Relaxed structures from a DFT study of these cases, among others:
- tricarbonyl(trimethylenemethane)ruthenium adsorbed on a full inhibitor layer of ethanol (bound by EtOH → C2H5O* + ½ H2; 5.7 per nm²) on bare Ru(0001)
- the reaction Ru(tmm)(CO)3 → C7H5O3Ru* + H* (by C-H scission; Ru(tmm)(CO)3 = tricarbonyl(trimethylenemethane)ruthenium) at a full inhibitor layer of ethanol (bound by EtOH → C2H5O* + ½ H2; 5.7 per nm²) on bare Ru(0001)
- the reaction Ru(tmm)(CO)3 → Ru(tmm)(CO)2* + CO* (Ru(tmm)(CO)3 = tricarbonyl(trimethylenemethane)ruthenium) at a full inhibitor layer of ethanol (bound by EtOH → C2H5O* + ½ H2; 5.7 per nm²) on bare Ru(0001)
- the reaction [C2H5O]* + Ru(tmm)(CO)3 → [C2H5O]Ru(tmm)(CO)2* + CO (Ru(tmm)(CO)3 = tricarbonyl(trimethylenemethane)ruthenium) at a full inhibitor layer of ethanol (bound by EtOH → C2H5O* + ½ H2; 5.7 per nm²) on bare Ru(0001)
- tricarbonyl(trimethylenemethane)ruthenium adsorbed on a full inhibitor layer of ethanol (bound by EtOH → C2H5O* + ½ H2; 5.7 per nm²), less one molecule per cell, on bare Ru(0001)
- the reaction [C2H5O]* + Ru(tmm)(CO)3 → [C2H5O]Ru(tmm)(CO)2* + CO (Ru(tmm)(CO)3 = tricarbonyl(trimethylenemethane)ruthenium) at a full inhibitor layer of ethanol (bound by EtOH → C2H5O* + ½ H2; 5.7 per nm²), less one molecule per cell, on bare Ru(0001)
- the reaction Ru(tmm)(CO)3 → Ru(tmm)(CO)2* + CO* (Ru(tmm)(CO)3 = tricarbonyl(trimethylenemethane)ruthenium) at a full inhibitor layer of ethanol (bound by EtOH → C2H5O* + ½ H2; 5.7 per nm²), less one molecule per cell, on bare Ru(0001)
- the reaction Ru(tmm)(CO)3 → Ru(tmm)(CO)3* (between the inhibitors; Ru(tmm)(CO)3 = tricarbonyl(trimethylenemethane)ruthenium) at a full inhibitor layer of ethanol (bound by EtOH → C2H5O* + ½ H2; 5.7 per nm²), less one molecule per cell, on bare Ru(0001)

They can include metastable forms and reference structures, such as a clean host or a free molecule. Learned potentials proposed many of the starting structures, and made any amorphous part.

A slab (C22H46O10Ru101), relaxed in r2SCAN+rVV10 with the first 50 atoms held:
179
Lattice="13.485 0 0 -6.7425 11.6784 0 0 0 27.5" pbc="T T F"
Ru 0 1.557 6
Ru 2.697 1.557 6
Ru 5.394 1.557 6
Ru 8.091 1.557 6
Ru 10.788 1.557 6
Ru -1.349 3.893 6
Ru 1.348 3.893 6
Ru 4.045 3.893 6
Ru 6.742 3.893 6
Ru 9.439 3.893 6
Ru -2.697 6.229 6
Ru 0 6.229 6
Ru 2.697 6.229 6
Ru 5.394 6.229 6
Ru 8.091 6.229 6
Ru -4.046 8.564 6
Ru -1.349 8.564 6
Ru 1.348 8.564 6
Ru 4.045 8.564 6
Ru 6.742 8.564 6
Ru -5.394 10.9 6
Ru -2.697 10.9 6
Ru 0 10.9 6
Ru 2.697 10.9 6
Ru 5.394 10.9 6
Ru 1.348 0.779 8.126
Ru 4.045 0.779 8.126
Ru 6.742 0.779 8.126
Ru 9.439 0.779 8.126
Ru 12.136 0.779 8.126
Ru 0 3.114 8.126
Ru 2.697 3.114 8.126
Ru 5.394 3.114 8.126
Ru 8.091 3.114 8.126
Ru 10.788 3.114 8.126
Ru -1.349 5.45 8.126
Ru 1.348 5.45 8.126
Ru 4.045 5.45 8.126
Ru 6.742 5.45 8.126
Ru 9.439 5.45 8.126
Ru -2.697 7.786 8.126
Ru 0 7.786 8.126
Ru 2.697 7.786 8.126
Ru 5.394 7.786 8.126
Ru 8.091 7.786 8.126
Ru -4.046 10.121 8.126
Ru -1.349 10.121 8.126
Ru 1.348 10.121 8.126
Ru 4.045 10.121 8.126
Ru 6.742 10.121 8.126
Ru 2.686 1.559 10.223
Ru 8.103 1.57 10.248
Ru -1.351 3.894 10.238
Ru 1.345 3.899 10.244
Ru 4.067 3.901 10.236
Ru -0.004 6.232 10.22
Ru 5.388 6.223 10.247
Ru 8.109 6.222 10.244
Ru -4.051 8.565 10.238
Ru -1.331 8.561 10.249
Ru 6.748 8.578 10.247
Ru -0.001 10.89 10.247
Ru 2.716 10.892 10.246
Ru 10.783 1.549 10.25
Ru 0.03 1.552 10.268
Ru 5.371 1.567 10.271
Ru 6.736 3.887 10.273
Ru 9.437 3.9 10.262
Ru -2.708 6.212 10.256
Ru 2.707 6.233 10.265
Ru 1.351 8.566 10.271
Ru 4.046 8.578 10.266
Ru -5.39 10.911 10.265
Ru -2.714 10.927 10.255
Ru 5.39 10.898 10.268
Ru 9.409 0.748 12.309
Ru 6.768 0.769 12.251
Ru 12.128 0.817 12.297
Ru -0.015 3.08 12.345
Ru 8.119 3.123 12.288
Ru 10.821 3.085 12.286
Ru 2.666 3.193 12.284
Ru 4.042 5.448 12.319
Ru -1.317 5.486 12.277
Ru 1.3 5.479 12.286
Ru 6.75 5.475 12.294
Ru -2.711 7.832 12.267
Ru 0.01 7.769 12.312
Ru 2.712 7.808 12.301
Ru 5.438 7.76 12.275
Ru 8.04 7.766 12.293
Ru -4.032 10.063 12.309
Ru -1.368 10.083 12.275
Ru 6.76 10.132 12.289
Ru 1.337 10.162 12.297
Ru 4.084 0.775 12.38
Ru 5.441 3.081 12.355
Ru 9.474 5.436 12.36
Ru 4.078 10.091 12.372
Ru 1.381 0.746 12.452
O -0.075 6.215 13.829
O 12.057 2.33 13.858
O 6.773 7.026 13.875
O -2.83 9.165 13.899
O 1.345 11.606 13.907
C 3.014 3.95 14.14
O 9.637 5.494 14.341
H -1.009 11.482 14.336
C 4.757 0.299 14.395
O 4.216 9.893 14.364
O 1.521 0.277 14.473
H 6.779 2.196 14.506
C 5.767 2.619 14.468
O 3.586 4.977 14.488
H 2.721 8.456 14.537
Ru 2.178 2.288 14.627
H 4.386 7.848 14.606
H 7.217 10.212 14.665
H 9.299 3.508 14.795
C 4.781 1.637 14.913
H 7.894 4.56 14.926
C 3.756 8.697 14.917
H -2.73 11.341 14.862
H 6.243 11.672 14.861
H 5.73 3.549 15.033
H 9.887 1.588 15.142
C 8.98 4.521 15.106
C -6.264 11.239 15.097
C -0.266 6.032 15.235
H -3.364 7.664 15.203
C -3.137 8.736 15.234
C 11.882 2.339 15.274
C 6.93 7.253 15.279
H 0.887 10.163 15.299
C 1.444 11.109 15.252
H -0.306 4.955 15.413
H 2.497 10.885 15.41
H 11.087 0.342 15.466
H -1.244 6.453 15.49
H 7.994 7.136 15.507
H 6.649 8.296 15.472
H -1.842 3.366 15.567
H -4.04 9.267 15.555
C 10.807 1.373 15.69
H -0.645 2.07 15.724
H 1.813 6.214 15.735
H -1.05 8.664 15.715
H 5.048 6.334 15.835
H 0.913 7.738 15.807
C 3.825 1.966 15.94
H 6.448 5.288 16.042
C 0.858 6.666 16.011
C 1.395 3.078 16.079
C 6.097 6.316 16.124
H 8.102 1.373 16.223
C -1.978 9.013 16.17
C 7.669 0.377 16.318
H 6.585 0.471 16.305
C 3.727 8.748 16.438
H -1.87 10.076 16.388
H 4.06 2.854 16.521
H 3.522 1.119 16.557
C 9.27 4.715 16.585
C -6.06 11.164 16.595
H 10.608 1.467 16.761
H 10.342 4.652 16.779
H 3.414 7.786 16.846
H 4.73 8.97 16.811
H 3.048 9.517 16.808
H -5.1 10.704 16.841
H 8.923 5.694 16.921
H 0.663 0.488 17.029
O 1.012 3.63 17.026
H 0.704 6.52 17.082
H -2.121 8.478 17.113
H 6.626 10.576 17.053
H 8.762 3.951 17.18
H 6.174 6.615 17.173
H 1.217 11.659 17.295

A slab (C23H46O11Ru101), relaxed in r2SCAN+rVV10 with the first 50 atoms held:
181
Lattice="13.485 0 0 -6.7425 11.6784 0 0 0 27.5" pbc="T T F"
Ru 0 1.557 6
Ru 2.697 1.557 6
Ru 5.394 1.557 6
Ru 8.091 1.557 6
Ru 10.788 1.557 6
Ru -1.349 3.893 6
Ru 1.348 3.893 6
Ru 4.045 3.893 6
Ru 6.742 3.893 6
Ru 9.439 3.893 6
Ru -2.697 6.229 6
Ru 0 6.229 6
Ru 2.697 6.229 6
Ru 5.394 6.229 6
Ru 8.091 6.229 6
Ru -4.046 8.564 6
Ru -1.349 8.564 6
Ru 1.348 8.564 6
Ru 4.045 8.564 6
Ru 6.742 8.564 6
Ru -5.394 10.9 6
Ru -2.697 10.9 6
Ru 0 10.9 6
Ru 2.697 10.9 6
Ru 5.394 10.9 6
Ru 1.348 0.779 8.126
Ru 4.045 0.779 8.126
Ru 6.742 0.779 8.126
Ru 9.439 0.779 8.126
Ru 12.136 0.779 8.126
Ru 0 3.114 8.126
Ru 2.697 3.114 8.126
Ru 5.394 3.114 8.126
Ru 8.091 3.114 8.126
Ru 10.788 3.114 8.126
Ru -1.349 5.45 8.126
Ru 1.348 5.45 8.126
Ru 4.045 5.45 8.126
Ru 6.742 5.45 8.126
Ru 9.439 5.45 8.126
Ru -2.697 7.786 8.126
Ru 0 7.786 8.126
Ru 2.697 7.786 8.126
Ru 5.394 7.786 8.126
Ru 8.091 7.786 8.126
Ru -4.046 10.121 8.126
Ru -1.349 10.121 8.126
Ru 1.348 10.121 8.126
Ru 4.045 10.121 8.126
Ru 6.742 10.121 8.126
Ru 0.015 1.554 10.228
Ru 2.69 1.56 10.238
Ru 5.395 1.561 10.243
Ru 8.076 1.57 10.249
Ru 4.061 3.897 10.247
Ru 9.442 3.886 10.197
Ru -0.001 6.228 10.226
Ru 5.391 6.223 10.219
Ru -4.034 8.576 10.238
Ru 6.736 8.572 10.229
Ru -0.017 10.884 10.232
Ru 2.706 10.886 10.229
Ru 10.8 1.565 10.26
Ru -1.365 3.893 10.261
Ru 1.359 3.902 10.272
Ru 6.735 3.869 10.25
Ru -2.719 6.206 10.288
Ru 2.695 6.227 10.251
Ru 8.107 6.233 10.255
Ru -1.342 8.573 10.277
Ru 1.344 8.568 10.271
Ru 4.049 8.566 10.253
Ru -5.398 10.913 10.252
Ru -2.684 10.902 10.268
Ru 5.38 10.901 10.256
Ru 6.795 0.722 12.307
Ru 9.402 0.733 12.267
Ru 1.383 0.757 12.334
Ru 4.062 0.844 12.273
Ru 12.154 0.826 12.283
Ru -0.02 3.076 12.281
Ru 2.722 3.098 12.294
Ru 8.156 3.119 12.285
Ru 6.695 5.427 12.308
Ru -1.284 5.479 12.297
Ru 1.319 5.47 12.306
Ru 4.033 5.541 12.313
Ru 0.016 7.749 12.3
Ru -2.707 7.786 12.308
Ru 2.707 7.793 12.284
Ru 5.422 7.791 12.35
Ru 8.093 7.777 12.31
Ru -4.052 10.14 12.284
Ru 1.34 10.162 12.281
Ru 6.723 10.153 12.28
Ru 10.783 3.114 12.408
Ru -1.365 10.116 12.368
Ru 4.017 10.116 12.358
Ru 9.405 5.471 12.466
Ru 5.343 3.196 12.562
H 6.732 2.271 13.235
O -1.205 2.286 13.858
O 3.942 2.317 13.921
O 9.41 3.791 13.882
O -0.003 6.135 13.881
C 9.225 6.965 13.943
O 1.379 11.664 13.857
C 6.565 8.529 13.953
C 6.193 4.4 14.064
H -4.507 10.262 14.222
O 1.502 0.556 14.3
O -1.499 10.15 14.33
O 3.902 10.296 14.306
C 4.08 5.682 14.432
O -3.223 7.472 14.439
O 6.618 9.702 14.375
H 7.004 3.929 14.622
H 3.409 4.869 14.711
Ru 7.294 6.872 14.673
H -0.901 8.227 14.713
H -3.319 11.53 14.653
C -4.378 11.265 14.779
C 5.436 5.31 14.89
H 3.715 6.591 14.905
H 4.298 8.362 14.859
H 2.616 8.871 15.047
C -0.809 9.233 15.137
H 0.267 9.468 15.137
H 2.12 3.514 15.204
C 3.667 9.213 15.153
C 8.186 0.114 15.282
H 12.642 0.073 15.327
C -0.886 2.209 15.261
H 0.193 2.314 15.339
C 9.464 3.462 15.28
C -0.147 5.905 15.287
H 6.859 1.805 15.432
C 3.955 2.395 15.358
H 10.069 2.558 15.364
H -0.242 4.824 15.43
H 6.067 0.23 15.522
H 9.095 0.668 15.527
H 4.768 3.066 15.639
H 8.449 3.209 15.605
H -1.082 6.382 15.597
H 4.2 1.4 15.738
H -2.539 4.957 15.658
H 1.553 10.792 15.704
C 6.952 0.79 15.823
H 11.085 0.752 15.775
H -1.363 3.061 15.754
H 1.936 5.917 15.83
C 12.162 0.899 15.851
C 2.637 2.882 15.933
H 1.16 7.506 15.895
C 10.028 4.584 16.109
C 5.971 5.759 16.111
C 1.017 6.441 16.081
H 1.972 2.054 16.163
H 9.331 5.419 16.178
C -4.66 10.928 16.231
C 7.873 7.589 16.271
H -5.699 10.631 16.358
H 6.707 5.136 16.614
H -2.359 8.801 16.567
C -1.354 9.225 16.553
C 3.98 9.55 16.601
H -4.017 10.115 16.561
H 5.044 9.77 16.708
H 2.811 3.469 16.838
H 5.367 6.384 16.761
H 2.285 0.121 16.857
H 6.998 0.84 16.915
H 12.447 0.859 16.907
H 3.412 10.415 16.949
H -1.391 10.234 16.968
H 10.249 4.226 17.118
H 0.823 6.301 17.148
H -0.715 8.616 17.198
H 3.734 8.697 17.24
O 8.223 7.983 17.3

A slab (C23H46O11Ru101), relaxed in r2SCAN+rVV10 with the first 50 atoms held:
181
Lattice="13.485 0 0 -6.7425 11.6784 0 0 0 27.5" pbc="T T F"
Ru 0 1.557 6
Ru 2.697 1.557 6
Ru 5.394 1.557 6
Ru 8.091 1.557 6
Ru 10.788 1.557 6
Ru -1.349 3.893 6
Ru 1.348 3.893 6
Ru 4.045 3.893 6
Ru 6.742 3.893 6
Ru 9.439 3.893 6
Ru -2.697 6.229 6
Ru 0 6.229 6
Ru 2.697 6.229 6
Ru 5.394 6.229 6
Ru 8.091 6.229 6
Ru -4.046 8.564 6
Ru -1.349 8.564 6
Ru 1.348 8.564 6
Ru 4.045 8.564 6
Ru 6.742 8.564 6
Ru -5.394 10.9 6
Ru -2.697 10.9 6
Ru 0 10.9 6
Ru 2.697 10.9 6
Ru 5.394 10.9 6
Ru 1.348 0.779 8.126
Ru 4.045 0.779 8.126
Ru 6.742 0.779 8.126
Ru 9.439 0.779 8.126
Ru 12.136 0.779 8.126
Ru 0 3.114 8.126
Ru 2.697 3.114 8.126
Ru 5.394 3.114 8.126
Ru 8.091 3.114 8.126
Ru 10.788 3.114 8.126
Ru -1.349 5.45 8.126
Ru 1.348 5.45 8.126
Ru 4.045 5.45 8.126
Ru 6.742 5.45 8.126
Ru 9.439 5.45 8.126
Ru -2.697 7.786 8.126
Ru 0 7.786 8.126
Ru 2.697 7.786 8.126
Ru 5.394 7.786 8.126
Ru 8.091 7.786 8.126
Ru -4.046 10.121 8.126
Ru -1.349 10.121 8.126
Ru 1.348 10.121 8.126
Ru 4.045 10.121 8.126
Ru 6.742 10.121 8.126
Ru 2.691 1.566 10.248
Ru 8.07 1.568 10.248
Ru 10.802 1.557 10.249
Ru 4.059 3.894 10.244
Ru 9.441 3.893 10.198
Ru 0.001 6.23 10.227
Ru 2.692 6.229 10.246
Ru 5.393 6.227 10.218
Ru -4.031 8.574 10.23
Ru 6.734 8.574 10.228
Ru -5.396 10.9 10.242
Ru -0.015 10.887 10.235
Ru 2.707 10.89 10.226
Ru 0.009 1.559 10.252
Ru 5.386 1.56 10.274
Ru -1.353 3.9 10.256
Ru 1.353 3.903 10.271
Ru 6.73 3.874 10.25
Ru -2.718 6.212 10.281
Ru 8.104 6.235 10.253
Ru -1.343 8.57 10.275
Ru 1.344 8.569 10.269
Ru 4.052 8.569 10.254
Ru -2.685 10.895 10.256
Ru 5.379 10.91 10.257
Ru 1.37 0.735 12.306
Ru 6.807 0.731 12.313
Ru 9.413 0.747 12.262
Ru 4.027 0.807 12.305
Ru 12.148 0.853 12.311
Ru -0.025 3.067 12.313
Ru 2.707 3.116 12.302
Ru 8.144 3.13 12.283
Ru 10.735 3.154 12.285
Ru 6.688 5.431 12.317
Ru -1.289 5.475 12.297
Ru 1.319 5.464 12.304
Ru 4.034 5.546 12.294
Ru -2.711 7.795 12.308
Ru 0.016 7.756 12.3
Ru 2.707 7.799 12.281
Ru 8.092 7.794 12.307
Ru -4.056 10.2 12.282
Ru 1.355 10.167 12.279
Ru 6.724 10.157 12.284
Ru 5.426 7.794 12.35
Ru -1.339 10.114 12.361
Ru 4.029 10.122 12.356
Ru 9.403 5.481 12.481
Ru 5.328 3.206 12.554
H 6.707 2.266 13.243
O 3.95 2.366 13.92
O 9.42 3.825 13.868
O 0.023 6.153 13.874
O 1.431 11.656 13.851
O -1.046 2.194 13.951
C 9.239 6.961 13.952
C 6.594 8.54 13.95
O -4.268 11.403 13.972
C 6.157 4.389 14.065
O -1.335 10.22 14.319
O 3.946 10.274 14.313
C 4.055 5.689 14.403
O -3.206 7.488 14.435
O 6.641 9.716 14.369
H 6.951 3.901 14.628
H 3.366 4.869 14.619
Ru 7.315 6.881 14.675
H -0.984 8.243 14.749
H 4.35 8.336 14.84
C 5.398 5.307 14.878
H 3.678 6.589 14.882
H 0.469 1.263 14.981
H 2.662 8.827 15.008
H 0.366 9.329 15.049
H -4.414 9.631 15.036
C -0.73 9.241 15.124
C 3.707 9.176 15.139
C -0.438 1.837 15.191
C -4.161 10.678 15.22
C 8.314 0.059 15.275
C 4.074 2.165 15.338
C 9.421 3.66 15.287
C -0.084 5.909 15.282
H -0.133 4.824 15.412
H 11.771 0.145 15.504
H 9.311 0.451 15.488
H 4.007 1.088 15.504
H 7.257 1.919 15.489
H 9.444 2.583 15.478
H -1.977 4.001 15.453
H -3.102 10.707 15.475
H 6.249 0.468 15.608
H 5.071 2.496 15.632
H 2.048 2.82 15.641
H -1.032 6.34 15.611
H -0.139 2.764 15.698
H 8.481 4.064 15.678
H 1.533 10.721 15.676
H -2.972 5.436 15.776
H 1.996 5.954 15.834
C 7.215 0.898 15.871
C 10.59 4.358 15.916
H 1.202 7.535 15.882
C 12.088 1.042 16.04
C 3.016 2.893 16.14
C 5.938 5.785 16.086
C 1.07 6.47 16.073
H -6.067 11.044 16.151
H 11.209 1.64 16.287
H 3.26 3.944 16.287
C 7.912 7.609 16.262
C -5.01 11.214 16.343
H 1.905 0.596 16.519
H 6.661 5.164 16.609
C -1.174 9.349 16.573
C 3.994 9.486 16.599
H 5.335 6.426 16.721
H -2.225 9.077 16.676
H 5.059 9.685 16.733
H 12.567 0.746 16.976
H 7.312 0.931 16.96
H 10.627 4.144 16.988
H -1.031 10.361 16.957
H 3.433 10.353 16.95
H 2.931 2.434 17.127
H 0.868 6.334 17.139
H 3.721 8.626 17.218
H -0.585 8.667 17.192
O 8.286 8.046 17.265
H -4.742 10.671 17.252
